Relaxed structures from a DFT study of the gas-phase protolysis NbI5 + CH3OH → Nb(CH3O)I4 + HI

They can include metastable forms and fragments. Learned potentials proposed many of the starting structures.

A free molecule (1 C, 3 H, 4 I, 1 Nb and 1 O atoms, singlet), relaxed in ωB97X-D3(BJ):
10
pbc="F F F"
Nb -0.791 -0.94 -0.425
C 1.285 1.243 0.515
H 1.115 1.238 1.605
H 0.86 2.158 0.071
H 2.361 1.18 0.298
O 0.636 0.13 -0.045
I -3.178 -2.102 -0.676
I -1.749 1.101 -1.79
I 0.492 -2.763 -1.735
I -1.032 -1.244 2.183

The reactants' complex (1 C, 4 H, 5 I, 1 Nb and 1 O atoms, singlet), relaxed in ωB97X-D3(BJ):
12
pbc="F F F"
Nb 1.165 0.873 0.447
I 1.724 1.68 -2.006
I -0.587 2.922 0.639
I 3.142 1.984 1.637
I 2.198 -1.501 -0.085
I 0.041 -0.136 2.654
C -1.277 -1.356 -0.578
H -0.606 -1.969 -1.191
H -1.317 -1.755 0.448
H -2.28 -1.344 -1.026
O -0.751 -0.018 -0.572
H -1.452 0.618 -0.368
